Relaxed crystal structures

SrMg24Zn3Ni4O32 (I4/mmm), relaxed in r2SCAN+U:
{"group": "I4/mmm", "cell": {"a": 8.495, "c": 17.046}, "sites": [["Sr", "2a", 0, 0, 0], ["Mg", "8f", 0.25, 0.25, 0.25], ["Mg", "8h", 0.2561, 0.2561, 0], ["Mg", "16n", 0, 0.2497, 0.3743], ["Mg", "16n", 0, 0.2553, 0.1291], ["Zn", "2b", 0, 0, 0.5], ["Zn", "4c", 0, 0.5, 0], ["Ni", "4d", 0, 0.5, 0.25], ["Ni", "4e", 0, 0, 0.2522], ["O", "4e", 0, 0, 0.1354], ["O", "4e", 0, 0, 0.3734], ["O", "8g", 0, 0.5, 0.1289], ["O", "8i", 0.2703, 0, 0], ["O", "8j", 0.255, 0.5, 0], ["O", "16m", 0.2494, 0.2494, 0.125], ["O", "16n", 0, 0.251, 0.2512]]}

PbMg24Zn4Ni3O32 (I4/mmm), relaxed in r2SCAN+U:
{"group": "I4/mmm", "cell": {"a": 8.533, "c": 16.994}, "sites": [["Pb", "2a", 0, 0, 0], ["Mg", "8f", 0.25, 0.25, 0.25], ["Mg", "8h", 0.2556, 0.2556, 0], ["Mg", "16n", 0, 0.2509, 0.3756], ["Mg", "16n", 0, 0.2551, 0.1283], ["Zn", "4d", 0, 0.5, 0.25], ["Zn", "4e", 0, 0, 0.2546], ["Ni", "2b", 0, 0, 0.5], ["Ni", "4c", 0, 0.5, 0], ["O", "4e", 0, 0, 0.138], ["O", "4e", 0, 0, 0.3759], ["O", "8g", 0, 0.5, 0.1256], ["O", "8i", 0.272, 0, 0], ["O", "8j", 0.2543, 0.5, 0], ["O", "16m", 0.2491, 0.2491, 0.1248], ["O", "16n", 0, 0.2525, 0.2518]]}

Mg24Zn4Ni3GeO32 (I4/mmm), relaxed in r2SCAN+U:
{"group": "I4/mmm", "cell": {"a": 8.469, "c": 16.921}, "sites": [["Mg", "8f", 0.25, 0.25, 0.25], ["Mg", "8h", 0.2474, 0.2474, 0], ["Mg", "16n", 0, 0.2504, 0.1244], ["Mg", "16n", 0, 0.2524, 0.3738], ["Zn", "4d", 0, 0.5, 0.25], ["Zn", "4e", 0, 0, 0.2478], ["Ni", "2a", 0, 0, 0], ["Ni", "4c", 0, 0.5, 0], ["Ge", "2b", 0, 0, 0.5], ["O", "4e", 0, 0, 0.124], ["O", "4e", 0, 0, 0.3691], ["O", "8g", 0, 0.5, 0.1246], ["O", "8i", 0.2479, 0, 0], ["O", "8j", 0.2394, 0.5, 0], ["O", "16m", 0.2495, 0.2495, 0.3751], ["O", "16n", 0, 0.2512, 0.2491]]}

SrMg24Zn4Ni3O32 (I4/mmm), relaxed in r2SCAN+U:
{"group": "I4/mmm", "cell": {"a": 8.516, "c": 16.979}, "sites": [["Sr", "2a", 0, 0, 0], ["Mg", "8f", 0.25, 0.25, 0.25], ["Mg", "8h", 0.2556, 0.2556, 0], ["Mg", "16n", 0, 0.2503, 0.3755], ["Mg", "16n", 0, 0.2555, 0.128], ["Zn", "4d", 0, 0.5, 0.25], ["Zn", "4e", 0, 0, 0.2528], ["Ni", "2b", 0, 0, 0.5], ["Ni", "4c", 0, 0.5, 0], ["O", "4e", 0, 0, 0.1356], ["O", "4e", 0, 0, 0.3756], ["O", "8g", 0, 0.5, 0.1255], ["O", "8i", 0.2691, 0, 0], ["O", "8j", 0.254, 0.5, 0], ["O", "16m", 0.2494, 0.2494, 0.125], ["O", "16n", 0, 0.2522, 0.2516]]}

Mg24Zn4Ni3SnO32 (I4/mmm), relaxed in r2SCAN+U:
{"group": "I4/mmm", "cell": {"a": 8.519, "c": 16.841}, "sites": [["Mg", "8f", 0.25, 0.25, 0.25], ["Mg", "8h", 0.2437, 0.2437, 0], ["Mg", "16n", 0, 0.25, 0.1237], ["Mg", "16n", 0, 0.2573, 0.3735], ["Zn", "4d", 0, 0.5, 0.25], ["Zn", "4e", 0, 0, 0.2479], ["Ni", "2a", 0, 0, 0], ["Ni", "4c", 0, 0.5, 0], ["Sn", "2b", 0, 0, 0.5], ["O", "4e", 0, 0, 0.1249], ["O", "4e", 0, 0, 0.3747], ["O", "8g", 0, 0.5, 0.127], ["O", "8i", 0.2444, 0, 0], ["O", "8j", 0.2619, 0.5, 0], ["O", "16m", 0.2494, 0.2494, 0.3753], ["O", "16n", 0, 0.2489, 0.2498]]}

Mg24Zn4Ni3SnO32 (I4/mmm), relaxed in r2SCANh:
{"group": "I4/mmm", "cell": {"a": 8.483, "c": 16.931}, "sites": [["Mg", "8f", 0.25, 0.25, 0.25], ["Mg", "8h", 0.2452, 0.2452, 0], ["Mg", "16n", 0, 0.2506, 0.1243], ["Mg", "16n", 0, 0.2545, 0.3724], ["Zn", "4d", 0, 0.5, 0.25], ["Zn", "4e", 0, 0, 0.2462], ["Ni", "2a", 0, 0, 0], ["Ni", "4c", 0, 0.5, 0], ["Sn", "2b", 0, 0, 0.5], ["O", "4e", 0, 0, 0.1236], ["O", "4e", 0, 0, 0.3647], ["O", "8g", 0, 0.5, 0.1251], ["O", "8i", 0.2465, 0, 0], ["O", "8j", 0.2323, 0.5, 0], ["O", "16m", 0.2494, 0.2494, 0.3751], ["O", "16n", 0, 0.2519, 0.2485]]}

Mg24CdZn4Ni3O32 (I4/mmm), relaxed in r2SCAN+U:
{"group": "I4/mmm", "cell": {"a": 8.47, "c": 16.919}, "sites": [["Mg", "8f", 0.25, 0.25, 0.25], ["Mg", "8h", 0.2528, 0.2528, 0], ["Mg", "16n", 0, 0.2503, 0.3756], ["Mg", "16n", 0, 0.2527, 0.1262], ["Cd", "2a", 0, 0, 0], ["Zn", "4d", 0, 0.5, 0.25], ["Zn", "4e", 0, 0, 0.2519], ["Ni", "2b", 0, 0, 0.5], ["Ni", "4c", 0, 0.5, 0], ["O", "4e", 0, 0, 0.1312], ["O", "4e", 0, 0, 0.376], ["O", "8g", 0, 0.5, 0.1247], ["O", "8i", 0.262, 0, 0], ["O", "8j", 0.252, 0.5, 0], ["O", "16m", 0.2496, 0.2496, 0.1249], ["O", "16n", 0, 0.2511, 0.2509]]}

Mg24HgZn4Ni3O32 (I4/mmm), relaxed in r2SCAN+U:
{"group": "I4/mmm", "cell": {"a": 8.491, "c": 16.939}, "sites": [["Mg", "8f", 0.25, 0.25, 0.25], ["Mg", "8h", 0.2531, 0.2531, 0], ["Mg", "16n", 0, 0.2508, 0.3757], ["Mg", "16n", 0, 0.2528, 0.1267], ["Hg", "2a", 0, 0, 0], ["Zn", "4d", 0, 0.5, 0.25], ["Zn", "4e", 0, 0, 0.2535], ["Ni", "2b", 0, 0, 0.5], ["Ni", "4c", 0, 0.5, 0], ["O", "4e", 0, 0, 0.1345], ["O", "4e", 0, 0, 0.3761], ["O", "8g", 0, 0.5, 0.1249], ["O", "8i", 0.2667, 0, 0], ["O", "8j", 0.2526, 0.5, 0], ["O", "16m", 0.2493, 0.2493, 0.1248], ["O", "16n", 0, 0.2515, 0.2513]]}

CaMg24Zn3Ni4O32 (I4/mmm), relaxed in r2SCAN+U:
{"group": "I4/mmm", "cell": {"a": 8.46, "c": 16.954}, "sites": [["Ca", "2a", 0, 0, 0], ["Mg", "8f", 0.25, 0.25, 0.25], ["Mg", "8h", 0.2537, 0.2537, 0], ["Mg", "16n", 0, 0.2497, 0.3743], ["Mg", "16n", 0, 0.2534, 0.1275], ["Zn", "2b", 0, 0, 0.5], ["Zn", "4c", 0, 0.5, 0], ["Ni", "4d", 0, 0.5, 0.25], ["Ni", "4e", 0, 0, 0.2507], ["O", "4e", 0, 0, 0.131], ["O", "4e", 0, 0, 0.3734], ["O", "8g", 0, 0.5, 0.1277], ["O", "8i", 0.2617, 0, 0], ["O", "8j", 0.2529, 0.5, 0], ["O", "16m", 0.2498, 0.2498, 0.125], ["O", "16n", 0, 0.2505, 0.2506]]}
